Relaxed structures: MgSe/Cd0.6875Mg0.3125S0.625Se0.375 on InP(001)

Each layer is strained to the substrate's lattice, and an alloy is one quasirandom cell.

A superlattice of the two layers (Cd18Mg30S13Se35), relaxed in r2SCAN:
96
Lattice="8.3226 0 0 0 8.3226 0 0 0 35.6929" pbc="T T T"
Mg 4.189 0.078 0.822
Mg 4.189 4.089 0.827
Mg 8.305 0.023 0.87
Mg 8.306 4.139 0.871
Se 2.098 0.02 2.304
Se 2.098 4.141 2.305
Se 6.233 0.014 2.356
Se 6.234 4.146 2.357
Mg 2.084 2.08 3.817
Mg 6.243 2.08 3.846
Mg 2.094 6.242 3.777
Mg 6.234 6.242 3.815
Se 0.01 2.081 5.309
Se 4.155 2.08 5.314
Se 0.013 6.241 5.277
Se 4.153 6.241 5.296
Mg 0.004 4.169 6.779
Mg 4.16 4.166 6.787
Mg 0.004 8.314 6.779
Mg 4.16 8.318 6.787
Se 2.08 4.163 8.27
Se 6.245 4.163 8.268
Se 2.079 8.321 8.269
Se 6.245 8.32 8.267
Mg 2.08 2.08 9.751
Mg 6.242 2.08 9.754
Mg 2.08 6.242 9.751
Mg 6.243 6.242 9.755
Se 0.003 2.079 11.24
Se 4.158 2.079 11.242
Se 0.003 6.242 11.237
Se 4.158 6.242 11.236
Mg 0.008 4.163 12.721
Mg 4.151 4.165 12.722
Mg 0.008 8.32 12.723
Mg 4.152 8.318 12.726
Se 2.079 4.17 14.226
Se 6.242 4.168 14.189
Se 2.078 8.313 14.23
Se 6.242 8.315 14.194
Mg 2.08 2.082 15.702
Mg 6.239 2.082 15.656
Mg 2.067 6.24 15.737
Mg 6.252 6.239 15.683
Se 4.181 2.083 17.145
Se 8.299 2.087 17.142
Se 4.186 6.238 17.172
Se 8.293 6.235 17.203
Cd 4.236 0.009 18.768
Cd 8.242 0.028 18.781
Cd 8.243 4.132 18.802
Cd 4.235 4.152 18.777
Se 2.08 0.026 20.276
S 6.236 0.076 20.339
Se 2.087 4.127 20.299
S 6.229 4.085 20.359
Cd 6.255 6.249 21.714
Mg 6.187 2.073 21.776
Cd 2.055 6.246 21.835
Cd 2.107 2.067 21.939
S 4.258 2.014 23.299
Se 4.19 6.308 23.347
Se 8.215 2.077 23.363
Se 8.283 6.241 23.404
Mg 4.182 0.083 24.792
Cd 4.193 4.093 24.758
Mg 8.307 4.148 24.847
Mg 8.3 0.01 24.854
S 2.099 0.031 26.103
S 2.052 4.138 26.154
S 6.284 4.203 26.218
S 6.219 8.28 26.162
Mg 6.178 6.254 27.536
Cd 2.076 2.07 27.638
Cd 6.25 2.065 27.589
Cd 2.131 6.259 27.573
S 4.239 6.247 29.009
Se 8.246 6.254 29.035
S 4.182 2.079 29.052
S 8.305 2.072 29.072
Cd 4.24 4.174 30.488
Cd 4.241 8.313 30.496
Cd 8.245 0.053 30.596
Cd 8.244 4.112 30.574
Se 2.113 0.021 32.041
Se 2.109 4.138 32.03
S 6.207 0.079 32.112
S 6.21 4.085 32.101
Mg 6.156 2.085 33.529
Cd 6.234 6.24 33.463
Cd 2.086 6.238 33.595
Cd 2.153 2.083 33.677
S 4.261 2.084 35.1
Se 8.23 2.082 35.057
Se 4.2 6.241 35.146
Se 8.284 6.241 35.129
